Relaxed surfaces of SiS2F12 (R-3m)

Miller indices refer to the conventional cell with roughly a = 6.0 Å, c = 23.4 Å. A slab's termination, or an adsorbate's site, needn't be the most stable one. Unless it was free, the lattice is the bulk crystal's, which may come from another functional.

A (0001) slab (24 F, 4 S and 2 Si atoms), relaxed in r2SCAN+rVV10 with the first 14 atoms held:
30
Lattice="6.1941 0 0 -3.0971 5.3643 0 0 0 25.774" pbc="T T F"
F -1.195 2.887 10.497
F 1.195 2.887 10.497
F 0 4.955 10.497
S 3.097 1.788 11.362
F 1.961 1.132 12.168
F 4.233 1.132 12.168
F 3.097 3.1 12.168
F 0 2.264 13.606
F -1.136 4.232 13.606
F 1.136 4.232 13.606
S 0 3.576 14.412
F 3.097 0.409 15.277
F 1.903 2.478 15.277
F 4.292 2.478 15.277
F 1.137 0.656 6.832
F 5.057 0.656 6.832
F 3.097 4.052 6.832
S 0 0 7.644
F 0 2.192 8.533
F -1.199 4.268 8.533
F 1.199 4.268 8.533
Si 0 3.576 9.513
Si 3.097 1.788 16.261
F 1.898 1.096 17.241
F 4.296 1.096 17.241
F 3.097 3.172 17.241
S 0 0 18.13
F 0 1.313 18.942
F -1.96 4.708 18.942
F 1.96 4.708 18.942

A (01-18) slab (60 F, 10 S and 5 Si atoms), relaxed in r2SCAN+rVV10 with the first 23 atoms held:
75
Lattice="6.1941 0 0 0 15.8157 0 0 0 25.2396" pbc="T T F"
F 1.195 14.95 11.436
F 5 14.95 11.436
F 1.903 3.577 11.515
F 4.292 3.577 11.515
F 1.961 7.555 11.486
F 4.233 7.555 11.486
F 1.136 10.972 11.465
F 5.058 10.972 11.465
F 0 9.192 12.304
F 0 13.078 12.319
S 0 10.722 12.474
Si 0 14.745 12.62
S 0 2.952 12.766
F 0 0.596 12.921
F 0 4.482 12.935
F 1.903 10.098 13.724
F 4.292 10.098 13.724
F 1.136 2.703 13.774
F 5.058 2.703 13.774
F 1.961 6.12 13.753
F 4.233 6.12 13.753
F 1.195 14.541 13.803
F 5 14.541 13.803
F 1.13 4.18 6.864
F 5.064 4.18 6.864
F 0 6.558 7.008
F 0 12.668 7.033
F 1.16 8.796 7.105
F 5.034 8.796 7.105
S 0 4.308 7.904
Si 0 7.946 7.867
S 0 11.298 7.95
F 0 2.819 8.312
F 1.199 11.892 8.756
F 4.996 11.892 8.756
F 1.133 7.514 9.018
F 5.061 7.514 9.018
F 0 10.014 9.135
F 1.96 0.058 9.167
F 4.234 0.058 9.167
F 1.91 4.358 9.264
F 4.284 4.358 9.264
F 3.097 2.316 9.838
F 3.097 14.083 9.993
F 3.097 9.093 10.245
S 3.097 15.607 10.169
Si 3.097 3.904 10.377
S 3.097 7.542 10.442
F 3.097 5.504 11.016
F 3.097 8.171 14.224
S 3.097 6.133 14.798
Si 3.097 9.771 14.863
F 3.097 4.582 14.994
S 3.097 13.883 15.071
F 3.097 15.407 15.246
F 3.097 11.359 15.402
F 1.91 9.317 15.975
F 4.284 9.317 15.975
F 0 3.661 16.105
F 1.96 13.617 16.073
F 4.234 13.617 16.073
F 1.133 6.16 16.221
F 5.061 6.16 16.221
F 1.199 1.782 16.483
F 4.996 1.782 16.483
F 0 10.856 16.927
S 0 2.377 17.29
S 0 9.366 17.335
Si 0 5.729 17.373
F 1.16 4.878 18.134
F 5.034 4.878 18.134
F 0 1.006 18.206
F 0 7.117 18.232
F 1.13 9.494 18.375
F 5.064 9.494 18.375
